Relaxed point defects in Sn2O3 (R-3)

Each is one defect in a periodic cell, named by the atoms that it adds and removes. Nearby atoms may have rearranged, and its site needn't be the most stable one. Unless it was free, the lattice is the bulk crystal's, which may come from another functional.

Se in place of one Sn atom (O36SeSn23, charge -3, atomic moments summing to 0.7 μB), loosely relaxed in HSE06:
60
Lattice="5.314 -9.2041 0 -2.657 -7.6701 6.8674 -7.971 -1.534 -6.8674" pbc="T T T"
O -3.735 -8.9 -5.62
O -6.203 -4.565 -5.648
Sn -5.29 -6.218 -4.612
Sn -2.56 -4.528 -2.35
Sn -2.811 -13.792 -2.302
Sn -5.374 -9.329 -2.292
Sn 0.066 -9.105 -2.328
O -4.517 -4.609 -1.388
O -1.766 -12.17 -1.255
O 0.984 -10.786 -1.32
O -1.662 -6.173 -1.285
O -1.642 -2.969 -1.267
O -1.788 -9.19 -1.232
O -4.327 -7.65 -1.24
O 1.035 -7.505 -1.227
O -7.111 -9.239 -1.064
O 3.552 -9.132 -1.135
O -7.058 -6.272 -1.131
O 0.856 -4.493 -1.103
O -4.382 -10.739 -1.001
O -4.351 -16.814 -0.931
O -4.425 -13.817 -0.914
O -7.012 -12.179 -0.919
Sn 0.024 -12.274 -0.259
Sn -5.259 -6.142 -0.202
Sn -2.587 -10.695 -0.06
Sn 2.703 -10.724 -0.115
Sn -2.599 -7.635 -0.137
Sn 0.041 -6.085 -0.108
Sn 2.726 -7.598 -0.011
Sn -5.238 -12.247 0.119
Sn -7.884 -7.685 0.125
Sn 0.023 -3.02 0.071
Sn -5.269 -15.34 0.2
Sn -7.916 -10.689 0.219
O 1.734 -12.303 0.814
O -0.738 -13.784 0.917
O 1.759 -9.184 0.879
O -3.523 -6.133 0.894
O -0.817 -10.81 0.954
O -0.867 -7.592 0.953
O -3.436 -12.149 1.144
O 4.237 -10.959 1.113
O -3.332 -9.147 1.075
O -6.048 -7.534 1.1
O 1.7 -6.153 1.074
O -0.827 -4.63 1.054
O -3.462 -15.352 1.213
O -6.096 -10.781 1.242
O -6.039 -13.735 1.265
O -8.408 -9.149 1.346
Sn 0.081 -9.235 2.114
Sn -2.672 -4.52 2.113
Sn -2.444 -13.758 2.167
Sn -5.17 -9.115 2.199
Se 2.723 -10.826 3.404
Sn 0.137 -12.158 4.688
Sn -2.522 -7.619 4.77
O 1.02 -13.753 5.767
O -1.663 -9.188 5.912

Se in place of one Sn atom (O36SeSn23, charge -4), relaxed in HSE06:
60
Lattice="5.314 -9.2041 0 -2.657 -7.6701 6.8674 -7.971 -1.534 -6.8674" pbc="T T T"
O -3.747 -8.919 -5.626
O -6.244 -4.554 -5.606
Sn -5.311 -6.212 -4.615
Sn -2.937 -13.69 -2.352
Sn -2.562 -4.534 -2.369
Sn -5.385 -9.415 -2.29
Sn 0.059 -9.099 -2.317
O -4.533 -4.608 -1.423
O -1.784 -12.137 -1.262
O 0.98 -10.774 -1.32
O -1.678 -6.179 -1.296
O -1.678 -2.964 -1.303
O -1.789 -9.19 -1.211
O 3.538 -9.119 -1.173
O -4.325 -7.676 -1.247
O 1.026 -7.496 -1.241
O -7.056 -6.312 -1.15
O 0.805 -4.495 -1.116
O -4.374 -10.74 -0.954
O -7.097 -9.276 -1.045
O -4.346 -16.832 -0.916
O -4.364 -13.822 -0.814
O -7.052 -12.219 -0.794
Sn 0.02 -12.277 -0.286
Sn -5.269 -6.154 -0.239
Sn 2.713 -10.715 -0.104
Sn -2.606 -7.627 -0.131
Sn 2.733 -7.573 -0.054
Sn 0.03 -6.065 -0.118
Sn -2.579 -10.688 -0.021
Sn 0.026 -3.03 0.013
Sn -5.243 -12.253 0.148
Sn -7.868 -7.694 0.115
Sn -5.25 -15.356 0.235
Sn -7.935 -10.701 0.252
O 1.737 -12.313 0.774
O -0.75 -13.786 0.883
O 1.765 -9.16 0.85
O -0.864 -7.578 0.946
O -3.543 -6.122 0.872
O -0.795 -10.815 0.959
O -0.995 -1.698 1.008
O -3.321 -9.135 1.105
O -6.038 -7.537 1.102
O 1.705 -6.144 1.051
O -0.854 -4.612 1.06
O -3.447 -15.39 1.247
O -3.432 -12.132 1.185
O -6.021 -13.752 1.312
O -6.096 -10.778 1.277
O -8.41 -9.143 1.355
Sn 0.126 -9.239 2.117
Sn -2.682 -4.492 2.118
Sn -2.427 -13.764 2.175
Sn -5.171 -9.105 2.214
Se 2.577 -10.918 3.49
Sn 0.325 -12.109 4.589
Sn -2.516 -7.617 4.766
O 1.09 -13.748 5.757
O -1.626 -9.192 5.868

N in place of one Sn atom (NO36Sn23, charge +1), loosely relaxed in r2SCAN+rVV10:
60
Lattice="5.314 -9.2041 0 -2.657 -7.6701 6.8674 -7.971 -1.534 -6.8674" pbc="T T T"
O -6.131 -4.416 -5.736
O -3.625 -9.048 -5.594
N -2.53 -10.722 -5.152
Sn -5.214 -6.075 -4.617
O -2.463 -10.713 -4.021
Sn -2.66 -13.691 -2.345
Sn -5.198 -9.226 -2.316
Sn 0.105 -9.154 -2.172
Sn -2.544 -4.513 -2.193
O -6.941 -6.145 -1.352
O -6.953 -12.34 -1.283
O -1.678 -12.19 -1.183
O -4.325 -10.845 -1.22
O -7.214 -9.224 -1.219
O -4.32 -7.629 -1.197
O -4.422 -4.566 -1.155
O -4.433 -13.911 -1.126
O 0.972 -10.772 -1.059
O -1.787 -9.187 -1.148
O -1.684 -6.145 -1.079
O 3.454 -9.188 -0.984
O -9.739 -7.731 -1.034
O 0.957 -7.558 -1.03
O 0.841 -4.526 -0.995
O -1.689 -2.957 -1.016
Sn -7.873 -10.894 -0.266
Sn -7.882 -7.547 -0.291
Sn -5.228 -12.331 -0.091
Sn -2.608 -10.737 -0.055
Sn -5.238 -6.129 -0.114
Sn 0.03 -12.276 -0.019
Sn -2.601 -7.666 -0.027
Sn -5.313 -15.392 0.061
Sn 2.657 -10.726 0.14
Sn 2.651 -7.657 0.148
Sn 0.022 -6.091 0.087
Sn 0.003 -3.012 0.166
O -6.222 -10.781 0.93
O -6.25 -7.653 0.929
O -3.491 -15.504 1.045
O -0.813 -13.86 1.015
O -3.457 -9.219 1.046
O -6.06 -13.775 1.109
O -3.53 -12.228 1.052
O -0.919 -10.825 1.11
O -3.585 -6.231 1.092
O 1.713 -12.248 1.178
O 1.798 -9.194 1.225
O -0.919 -7.598 1.16
O 1.75 -6.129 1.214
O -0.792 -4.588 1.236
O 4.336 -10.826 1.299
Sn -5.298 -9.217 2.093
Sn -2.607 -13.848 2.159
Sn -0.054 -9.236 2.265
Sn -2.682 -4.651 2.258
Sn -0.077 -12.445 4.637
Sn -2.794 -7.697 4.687
O 0.93 -13.911 5.802
O -1.768 -9.166 5.889

N in place of one Sn atom (NO36Sn23, charge -1), loosely relaxed in r2SCAN+rVV10:
60
Lattice="5.314 -9.2041 0 -2.657 -7.6701 6.8674 -7.971 -1.534 -6.8674" pbc="T T T"
O -6.231 -4.541 -5.717
O -3.638 -8.966 -5.607
Sn -5.282 -6.119 -4.583
Sn -2.855 -13.662 -2.359
Sn -5.242 -9.379 -2.378
Sn -2.514 -4.58 -2.242
Sn 0.126 -9.142 -1.852
O -7.247 -9.347 -1.457
O -7.07 -6.207 -1.519
O -4.292 -7.675 -1.39
O -9.896 -7.678 -1.265
O -4.507 -4.557 -1.319
O -4.623 -13.833 -1.152
O -1.785 -12.203 -1.168
O -1.765 -9.261 -1.205
O -7.059 -12.284 -1.093
O -4.409 -10.87 -1.105
O 0.931 -10.839 -1.129
O -1.696 -6.252 -1.12
O 0.943 -7.557 -0.956
O 0.719 -4.58 -0.967
O -1.787 -3.024 -1.034
O 3.336 -9.229 -0.945
Sn -8.032 -7.706 -0.49
Sn -5.304 -6.192 -0.388
Sn -0.068 -12.361 -0.07
Sn -8.035 -10.792 -0.121
Sn -5.387 -15.384 0.004
Sn -2.688 -7.742 -0.046
Sn -5.312 -12.3 0.084
Sn -2.7 -10.806 0.085
Sn -0.06 -6.125 0.145
Sn 2.612 -10.79 0.198
Sn -0.094 -3.052 0.218
Sn 2.655 -7.675 0.255
O -6.237 -7.695 0.571
O -3.494 -15.474 0.792
O -0.844 -14.012 0.918
O -3.668 -6.205 0.894
O -8.424 -9.132 1.01
O -3.558 -12.342 1.137
O 1.578 -12.323 1.119
O -0.907 -10.88 1.075
O -6.34 -10.777 1.143
O -3.379 -9.229 1.079
O -0.973 -7.668 1.141
O -6.125 -13.804 1.168
O 1.665 -9.247 1.194
O 1.645 -6.182 1.281
O -0.929 -4.669 1.257
O 4.192 -11.006 1.364
Sn -6.655 -8.929 2.092
Sn -2.486 -14.351 2.17
Sn -2.851 -4.739 2.203
Sn -0.158 -9.292 2.293
N -1.894 -16.439 3.155
Sn -0.14 -12.337 4.744
Sn -2.938 -7.802 4.674
O 0.787 -13.881 5.816
O -1.887 -9.273 5.844

N in place of one Sn atom (NO36Sn23, charge -3), loosely relaxed in r2SCAN+rVV10:
60
Lattice="5.314 -9.2041 0 -2.657 -7.6701 6.8674 -7.971 -1.534 -6.8674" pbc="T T T"
O -6.245 -4.575 -5.745
O -3.659 -8.949 -5.585
Sn -5.233 -6.097 -4.636
Sn -5.329 -9.268 -2.395
Sn -2.775 -13.755 -2.335
Sn -2.586 -4.568 -2.266
Sn 0.111 -9.144 -1.921
O -7.277 -9.296 -1.416
O -4.295 -7.613 -1.386
O -7.087 -6.244 -1.403
O -4.639 -13.895 -1.27
O -4.408 -10.83 -1.304
O -4.532 -4.551 -1.263
O -7.135 -12.29 -1.245
O -1.769 -12.209 -1.202
O -1.775 -9.243 -1.21
O -9.845 -7.721 -1.152
O 0.887 -10.815 -1.063
O -1.694 -6.241 -1.135
O 0.712 -4.579 -1.008
O -1.809 -3.032 -1.037
O 3.355 -9.235 -0.93
O 0.936 -7.584 -0.925
Sn -5.317 -6.187 -0.294
Sn -8.003 -7.736 -0.237
Sn -5.338 -12.309 -0.114
Sn -8 -10.788 -0.092
Sn -2.682 -7.719 -0.066
Sn -5.374 -15.392 0.004
Sn -0.114 -12.363 -0.012
Sn -2.752 -10.777 -0.009
Sn -0.055 -6.118 0.116
Sn 2.589 -10.792 0.188
Sn -0.093 -3.05 0.184
Sn 2.652 -7.676 0.257
O -6.163 -7.713 0.674
O -3.527 -15.423 0.857
O -3.623 -6.185 0.923
O -0.824 -14.009 0.997
O -6.165 -13.801 1.037
O -3.641 -12.271 0.956
O -6.294 -10.917 0.96
O -3.402 -9.204 1.025
O -0.971 -10.856 1.072
O -8.318 -9.207 1.144
O -0.976 -7.644 1.145
O 1.566 -12.303 1.154
O 1.681 -9.245 1.23
O -0.922 -4.664 1.235
O 4.179 -11.022 1.344
O 1.648 -6.156 1.257
Sn -2.826 -4.719 2.212
Sn -0.185 -9.288 2.272
Sn -6.311 -9.003 2.314
Sn -2.51 -14.381 2.391
N -2.008 -16.408 3.119
Sn -0.144 -12.384 4.677
Sn -2.887 -7.765 4.715
O 0.802 -13.931 5.782
O -1.877 -9.256 5.863

N in place of one Sn atom (NO36Sn23, charge -2, atomic moments summing to 0.7 μB), loosely relaxed in r2SCAN+rVV10:
60
Lattice="5.314 -9.2041 0 -2.657 -7.6701 6.8674 -7.971 -1.534 -6.8674" pbc="T T T"
O -6.234 -4.557 -5.736
O -3.641 -8.965 -5.603
Sn -5.251 -6.098 -4.609
Sn -5.272 -9.32 -2.388
Sn -2.811 -13.713 -2.349
Sn -2.544 -4.58 -2.242
Sn 0.116 -9.131 -1.885
O -7.259 -9.326 -1.452
O -7.071 -6.23 -1.463
O -4.288 -7.644 -1.374
O -4.514 -4.561 -1.282
O -4.632 -13.864 -1.219
O -7.1 -12.302 -1.181
O -1.775 -12.207 -1.188
O -4.4 -10.858 -1.21
O -1.768 -9.25 -1.199
O -9.868 -7.702 -1.22
O 0.908 -10.816 -1.093
O -1.695 -6.247 -1.112
O 0.711 -4.582 -0.984
O -1.797 -3.024 -1.034
O 3.343 -9.229 -0.938
O 0.938 -7.568 -0.925
Sn -8.015 -7.726 -0.376
Sn -5.312 -6.193 -0.326
Sn -8.012 -10.796 -0.121
Sn -5.381 -15.392 -0.004
Sn -0.087 -12.36 -0.049
Sn -5.326 -12.308 -0.02
Sn -2.726 -10.797 0.037
Sn -2.684 -7.734 -0.039
Sn -0.056 -6.119 0.144
Sn 2.6 -10.786 0.194
Sn -0.091 -3.046 0.2
Sn 2.653 -7.676 0.262
O -6.206 -7.713 0.626
O -3.509 -15.448 0.808
O -3.649 -6.198 0.924
O -0.843 -14.003 0.956
O -3.596 -12.317 1.046
O -6.313 -10.857 1.019
O -6.137 -13.807 1.102
O 1.572 -12.312 1.135
O -0.939 -10.875 1.074
O -8.363 -9.171 1.069
O -3.378 -9.227 1.064
O 1.676 -9.245 1.222
O -0.973 -7.653 1.158
O 1.653 -6.164 1.278
O -0.924 -4.66 1.253
O 4.188 -11.01 1.353
Sn -2.517 -14.337 2.245
Sn -6.528 -8.975 2.211
Sn -2.839 -4.722 2.212
Sn -0.174 -9.297 2.287
N -1.976 -16.371 3.141
Sn -0.152 -12.371 4.705
Sn -2.919 -7.786 4.69
O 0.79 -13.906 5.801
O -1.88 -9.263 5.849

N in place of one Sn atom (NO36Sn23, atomic moments summing to 0.7 μB), loosely relaxed in r2SCAN+rVV10:
60
Lattice="5.314 -9.2041 0 -2.657 -7.6701 6.8674 -7.971 -1.534 -6.8674" pbc="T T T"
O -6.157 -4.456 -5.741
O -3.614 -8.976 -5.625
N -2.333 -10.687 -5.227
Sn -5.235 -6.098 -4.642
O -2.241 -10.69 -4.097
Sn -2.658 -13.789 -2.292
Sn -5.224 -9.207 -2.329
Sn 0.107 -9.175 -2.191
Sn -2.597 -4.545 -2.218
O -7.141 -9.209 -1.264
O -7.013 -12.236 -1.191
O -1.69 -12.216 -1.186
O -4.345 -10.819 -1.214
O -1.797 -9.195 -1.176
O -4.35 -7.625 -1.178
O -7.018 -6.217 -1.211
O -4.47 -4.601 -1.161
O -4.475 -13.847 -1.139
O 0.979 -10.791 -1.081
O -9.732 -7.666 -1.081
O 0.976 -7.587 -1.063
O -1.694 -6.175 -1.129
O -1.713 -2.999 -1.074
O 3.477 -9.196 -1.006
O 0.83 -4.551 -1.05
Sn -5.269 -12.277 -0.07
Sn -7.916 -10.759 -0.133
Sn -2.616 -10.744 -0.079
Sn -7.928 -7.672 -0.117
Sn -5.285 -6.148 -0.072
Sn -5.312 -15.345 0.034
Sn 0.026 -12.286 -0.031
Sn -2.617 -7.668 -0.049
Sn 0.022 -6.12 0.028
Sn 2.682 -10.746 0.116
Sn 2.688 -7.654 0.119
Sn -0.002 -3.044 0.112
O -0.814 -13.842 1.049
O -6.202 -10.751 1.01
O -3.434 -9.22 1.045
O -6.212 -7.655 1.038
O -3.517 -15.448 1.072
O -6.072 -13.744 1.109
O -3.543 -12.207 1.051
O -0.918 -10.819 1.078
O -0.915 -7.621 1.111
O -3.579 -6.224 1.077
O 1.706 -12.26 1.151
O 1.813 -9.199 1.181
O 1.736 -6.144 1.17
O -0.8 -4.636 1.177
O 4.327 -10.931 1.264
Sn -2.626 -13.818 2.169
Sn -5.239 -9.219 2.161
Sn -0.034 -9.237 2.228
Sn -2.66 -4.644 2.231
Sn -0.038 -12.333 4.646
Sn -2.755 -7.675 4.679
O 0.921 -13.866 5.767
O -1.768 -9.204 5.825

N in place of one Sn atom (NO36Sn23, charge +1), loosely relaxed in HSE06:
60
Lattice="5.314 -9.2041 0 -2.657 -7.6701 6.8674 -7.971 -1.534 -6.8674" pbc="T T T"
O -6.134 -4.433 -5.75
O -3.63 -9.042 -5.609
N -2.576 -10.725 -5.142
Sn -5.212 -6.091 -4.637
O -2.51 -10.716 -4.012
Sn -2.66 -13.691 -2.325
Sn -5.215 -9.215 -2.28
Sn 0.101 -9.152 -2.161
Sn -2.547 -4.516 -2.186
O -6.945 -12.346 -1.278
O -6.935 -6.14 -1.336
O -1.681 -12.186 -1.173
O -4.328 -10.839 -1.205
O -7.237 -9.222 -1.164
O -4.324 -7.622 -1.178
O -4.433 -13.908 -1.115
O 0.975 -10.774 -1.061
O -1.792 -9.187 -1.139
O -1.685 -6.15 -1.077
O -4.426 -4.564 -1.148
O 3.463 -9.193 -0.983
O -9.728 -7.73 -1.01
O 0.963 -7.558 -1.031
O 0.839 -4.531 -1.001
O -1.685 -2.963 -1.02
Sn -7.873 -10.918 -0.268
Sn -7.879 -7.525 -0.28
Sn -5.219 -12.331 -0.084
Sn -5.232 -6.119 -0.105
Sn 0.032 -12.269 -0.024
Sn -2.607 -10.733 -0.049
Sn -2.6 -7.663 -0.025
Sn -5.314 -15.39 0.063
Sn 2.663 -10.731 0.129
Sn 2.658 -7.661 0.138
Sn 0.023 -6.094 0.076
Sn 0.002 -3.02 0.159
O -6.231 -10.793 0.924
O -6.252 -7.635 0.934
O -3.495 -15.493 1.043
O -0.807 -13.849 1.01
O -3.457 -9.215 1.041
O -6.056 -13.775 1.098
O -3.525 -12.221 1.051
O -0.915 -10.819 1.098
O -0.913 -7.602 1.143
O -3.577 -6.226 1.084
O 1.714 -12.245 1.162
O 1.802 -9.198 1.203
O 1.75 -6.137 1.191
O -0.788 -4.594 1.219
O 4.335 -10.84 1.279
Sn -2.6 -13.842 2.15
Sn -5.301 -9.221 2.078
Sn -0.044 -9.234 2.242
Sn -2.675 -4.643 2.24
Sn -0.072 -12.452 4.645
Sn -2.777 -7.694 4.706
O 0.936 -13.914 5.798
O -1.758 -9.172 5.899

N in place of one Sn atom (NO36Sn23, atomic moments summing to 0.7 μB), loosely relaxed in HSE06:
60
Lattice="5.314 -9.2041 0 -2.657 -7.6701 6.8674 -7.971 -1.534 -6.8674" pbc="T T T"
O -6.162 -4.466 -5.756
O -3.669 -8.876 -5.547
N -1.71 -10.687 -5.211
Sn -5.23 -6.111 -4.647
O -1.668 -10.719 -4.058
Sn -2.697 -13.72 -2.337
Sn -5.247 -9.213 -2.319
Sn 0.144 -9.139 -2.153
Sn -2.576 -4.526 -2.214
O -6.984 -12.288 -1.282
O -6.992 -6.183 -1.313
O -1.711 -12.193 -1.199
O -4.351 -10.812 -1.231
O -1.799 -9.186 -1.176
O -4.356 -7.633 -1.2
O -4.475 -4.583 -1.191
O -4.468 -13.869 -1.122
O 0.977 -10.776 -1.057
O -7.295 -9.213 -1.148
O -1.69 -6.181 -1.131
O -1.733 -2.994 -1.063
O -9.769 -7.674 -1.009
O 1.002 -7.574 -1.008
O 0.813 -4.543 -1.013
O 3.473 -9.2 -0.91
Sn -7.927 -10.889 -0.228
Sn -7.935 -7.553 -0.208
Sn -5.257 -12.283 -0.104
Sn 0.004 -12.278 -0.061
Sn -2.622 -10.723 -0.09
Sn -2.622 -7.662 -0.063
Sn -5.277 -6.13 -0.127
Sn 0.014 -6.127 0.043
Sn -5.355 -15.34 0.08
Sn 2.661 -10.76 0.176
Sn 2.685 -7.657 0.212
Sn -0.051 -3.057 0.164
O -6.252 -10.761 0.931
O -3.515 -15.43 1.049
O -0.846 -13.849 0.981
O -3.554 -12.183 1.026
O -3.473 -9.208 1.012
O -6.263 -7.626 0.96
O -3.601 -6.224 1.038
O -6.088 -13.698 1.085
O 1.641 -12.282 1.144
O -0.941 -10.824 1.066
O -0.937 -7.635 1.102
O 1.774 -9.21 1.221
O 1.698 -6.136 1.204
O -0.831 -4.677 1.182
O 4.231 -11.06 1.34
Sn -2.622 -13.797 2.132
Sn -5.303 -9.211 2.078
Sn -0.08 -9.244 2.228
Sn -2.687 -4.637 2.208
Sn -0.08 -12.431 4.65
Sn -2.797 -7.68 4.751
O 0.902 -13.89 5.792
O -1.808 -9.201 5.9

N in place of one Sn atom (NO36Sn23, charge -1), loosely relaxed in HSE06:
60
Lattice="5.314 -9.2041 0 -2.657 -7.6701 6.8674 -7.971 -1.534 -6.8674" pbc="T T T"
O -6.238 -4.545 -5.738
O -3.663 -8.929 -5.616
Sn -5.297 -6.134 -4.615
Sn -5.263 -9.356 -2.366
Sn -2.847 -13.667 -2.329
Sn -2.541 -4.579 -2.236
Sn 0.134 -9.198 -1.83
O -7.07 -6.208 -1.485
O -7.266 -9.328 -1.427
O -4.305 -7.669 -1.367
O -4.524 -4.564 -1.292
O -1.75 -9.256 -1.223
O -9.898 -7.662 -1.243
O -4.616 -13.821 -1.128
O -7.046 -12.251 -1.071
O -1.784 -12.2 -1.146
O 0.938 -10.865 -1.096
O -4.425 -10.841 -1.095
O -1.699 -6.246 -1.137
O -1.787 -3.029 -1.051
O 0.942 -7.594 -0.975
O 0.734 -4.583 -0.988
O 3.359 -9.241 -0.934
Sn -8.047 -7.689 -0.477
Sn -5.303 -6.192 -0.362
Sn -8.053 -10.788 -0.127
Sn -2.676 -7.734 -0.069
Sn -5.394 -15.363 0.016
Sn -0.073 -12.371 -0.043
Sn -5.308 -12.277 0.091
Sn -2.702 -10.797 0.082
Sn -0.049 -6.132 0.1
Sn 2.625 -10.801 0.201
Sn 2.662 -7.679 0.231
Sn -0.095 -3.067 0.192
O -6.257 -7.681 0.594
O -3.51 -15.48 0.822
O -0.844 -14.015 0.93
O -3.656 -6.216 0.894
O -8.454 -9.14 0.997
O -3.586 -12.284 1.133
O 1.587 -12.326 1.117
O -0.91 -10.875 1.07
O -3.338 -9.212 1.058
O -0.959 -7.66 1.104
O -6.136 -13.773 1.157
O -6.361 -10.75 1.185
O 1.694 -9.248 1.19
O 1.646 -6.189 1.231
O -0.918 -4.686 1.213
O 4.197 -11.046 1.347
Sn -6.719 -8.948 2.043
Sn -2.49 -14.346 2.204
Sn -2.822 -4.744 2.178
Sn -0.151 -9.274 2.26
N -1.842 -16.597 3.196
Sn -0.108 -12.318 4.741
Sn -2.923 -7.784 4.684
O 0.797 -13.873 5.806
O -1.89 -9.273 5.842

N in place of one Sn atom (NO36Sn23, charge -2, atomic moments summing to 0.7 μB), loosely relaxed in HSE06:
60
Lattice="5.314 -9.2041 0 -2.657 -7.6701 6.8674 -7.971 -1.534 -6.8674" pbc="T T T"
O -6.238 -4.563 -5.744
O -3.657 -8.946 -5.62
Sn -5.256 -6.109 -4.626
Sn -5.284 -9.312 -2.375
Sn -2.809 -13.718 -2.328
Sn -2.559 -4.58 -2.233
Sn 0.115 -9.144 -1.874
O -7.267 -9.319 -1.43
O -4.299 -7.643 -1.354
O -7.073 -6.228 -1.436
O -4.524 -4.561 -1.265
O -4.628 -13.858 -1.202
O -7.097 -12.296 -1.17
O -1.774 -12.208 -1.176
O -4.403 -10.849 -1.208
O -1.758 -9.248 -1.208
O -9.865 -7.695 -1.201
O 0.908 -10.814 -1.083
O -1.696 -6.245 -1.115
O 0.714 -4.585 -0.986
O -1.796 -3.027 -1.041
O 3.356 -9.233 -0.933
O 0.933 -7.586 -0.926
Sn -8.019 -7.722 -0.365
Sn -5.311 -6.19 -0.315
Sn -8.011 -10.798 -0.116
Sn -2.678 -7.731 -0.053
Sn -5.386 -15.382 -0.004
Sn -0.09 -12.359 -0.041
Sn -5.322 -12.299 -0.013
Sn -2.725 -10.794 0.035
Sn -0.053 -6.123 0.128
Sn 2.608 -10.788 0.189
Sn 2.654 -7.677 0.249
Sn -0.09 -3.055 0.193
O -6.22 -7.691 0.645
O -3.521 -15.455 0.822
O -3.641 -6.203 0.918
O -0.84 -14.002 0.961
O -3.606 -12.291 1.043
O -6.32 -10.857 1.018
O -3.356 -9.22 1.041
O -6.145 -13.799 1.092
O 1.577 -12.311 1.121
O -0.939 -10.871 1.064
O -8.357 -9.175 1.064
O -0.969 -7.649 1.138
O 1.692 -9.246 1.214
O -0.922 -4.669 1.23
O 4.186 -11.031 1.335
O 1.653 -6.17 1.251
Sn -6.55 -8.973 2.196
Sn -2.827 -4.723 2.194
Sn -2.506 -14.369 2.257
Sn -0.169 -9.29 2.26
N -1.992 -16.413 3.162
Sn -0.141 -12.36 4.713
Sn -2.901 -7.778 4.702
O 0.794 -13.904 5.795
O -1.876 -9.264 5.86

N in place of one Sn atom (NO36Sn23, charge -3), loosely relaxed in HSE06:
60
Lattice="5.314 -9.2041 0 -2.657 -7.6701 6.8674 -7.971 -1.534 -6.8674" pbc="T T T"
O -6.248 -4.581 -5.754
O -3.671 -8.939 -5.603
Sn -5.24 -6.104 -4.651
Sn -5.333 -9.263 -2.381
Sn -2.779 -13.763 -2.315
Sn -2.595 -4.565 -2.256
Sn 0.106 -9.147 -1.907
O -7.278 -9.293 -1.402
O -4.305 -7.611 -1.36
O -7.086 -6.242 -1.377
O -4.412 -10.826 -1.3
O -4.633 -13.888 -1.246
O -7.134 -12.295 -1.234
O -1.77 -12.212 -1.192
O -1.767 -9.242 -1.219
O -4.538 -4.553 -1.248
O 0.888 -10.807 -1.062
O -9.843 -7.715 -1.141
O -1.693 -6.241 -1.135
O 0.714 -4.583 -1.009
O -1.804 -3.03 -1.047
O 3.367 -9.235 -0.929
O 0.933 -7.597 -0.921
Sn -5.317 -6.183 -0.277
Sn -8.005 -7.737 -0.234
Sn -5.338 -12.304 -0.101
Sn -7.998 -10.792 -0.091
Sn -2.677 -7.717 -0.075
Sn -5.376 -15.388 0.007
Sn -0.116 -12.362 -0.013
Sn -2.752 -10.777 -0.014
Sn -0.051 -6.12 0.105
Sn 2.596 -10.79 0.178
Sn 2.654 -7.677 0.246
Sn -0.091 -3.056 0.177
O -6.181 -7.692 0.695
O -3.537 -15.438 0.867
O -3.615 -6.188 0.921
O -0.819 -14.002 0.999
O -6.167 -13.802 1.038
O -3.649 -12.246 0.957
O -6.305 -10.923 0.953
O -3.369 -9.201 1.007
O 1.571 -12.3 1.132
O -0.969 -10.854 1.056
O -8.316 -9.21 1.131
O -0.97 -7.64 1.128
O 1.696 -9.246 1.22
O 1.65 -6.161 1.235
O -0.92 -4.669 1.214
O 4.177 -11.04 1.322
Sn -0.18 -9.285 2.244
Sn -2.817 -4.713 2.193
Sn -6.353 -8.99 2.318
Sn -2.506 -14.414 2.398
N -2.039 -16.42 3.144
Sn -0.137 -12.38 4.685
Sn -2.872 -7.759 4.722
O 0.805 -13.927 5.783
O -1.872 -9.259 5.867

V in place of one Sn atom (O36Sn23V, charge +1), relaxed in r2SCAN+rVV10:
60
Lattice="5.314 -9.2041 0 -2.657 -7.6701 6.8674 -7.971 -1.534 -6.8674" pbc="T T T"
O -6.213 -4.547 -5.769
O -3.581 -9.138 -5.736
Sn -2.636 -10.746 -4.65
Sn -5.3 -6.144 -4.657
Sn -2.664 -13.761 -2.206
Sn -5.293 -9.22 -2.217
Sn -0.047 -9.214 -2.203
Sn -2.676 -4.594 -2.215
O -4.469 -13.783 -1.09
O -7 -12.186 -1.132
O -4.234 -10.794 -1.064
O 0.886 -10.786 -1.1
O -1.923 -9.339 -1.068
O -7.147 -9.19 -1.138
O 3.456 -9.205 -1.11
O -9.707 -7.601 -1.101
O -4.396 -7.642 -1.107
O 0.913 -7.625 -1.124
O -7.053 -6.175 -1.121
O -1.751 -6.243 -1.144
O -4.545 -4.58 -1.129
O 0.801 -4.596 -1.135
O -1.755 -3.015 -1.097
O -1.821 -12.084 -1.05
Sn -5.31 -15.332 0.018
Sn -0.034 -12.254 0.005
Sn -5.278 -12.247 0.003
Sn -7.963 -10.732 -0.02
V -2.662 -10.744 0.002
Sn 2.647 -10.738 0.014
Sn -7.963 -7.662 0
Sn -2.66 -7.712 -0.008
Sn 2.651 -7.669 0.006
Sn -5.313 -6.134 -0.01
Sn -0.009 -6.14 -0.024
Sn 0.002 -3.066 -0.002
O -3.561 -15.378 1.121
O -6.074 -13.774 1.14
O -0.831 -13.795 1.103
O 1.692 -12.198 1.132
O -3.496 -12.068 1.069
O -6.2 -10.766 1.082
O -1.077 -10.788 1.051
O 4.391 -10.801 1.12
O -3.401 -9.338 1.058
O -8.76 -9.206 1.116
O 1.823 -9.207 1.128
O -6.217 -7.611 1.116
O -0.925 -7.641 1.087
O -3.58 -6.227 1.105
O 1.722 -6.191 1.105
O -0.82 -4.615 1.103
Sn -2.647 -13.776 2.21
Sn -5.27 -9.215 2.202
Sn -0.033 -9.229 2.202
Sn -2.653 -4.616 2.211
Sn 0.001 -12.254 4.648
Sn -2.673 -7.652 4.655
O -1.737 -9.261 5.743
O 0.923 -13.846 5.769
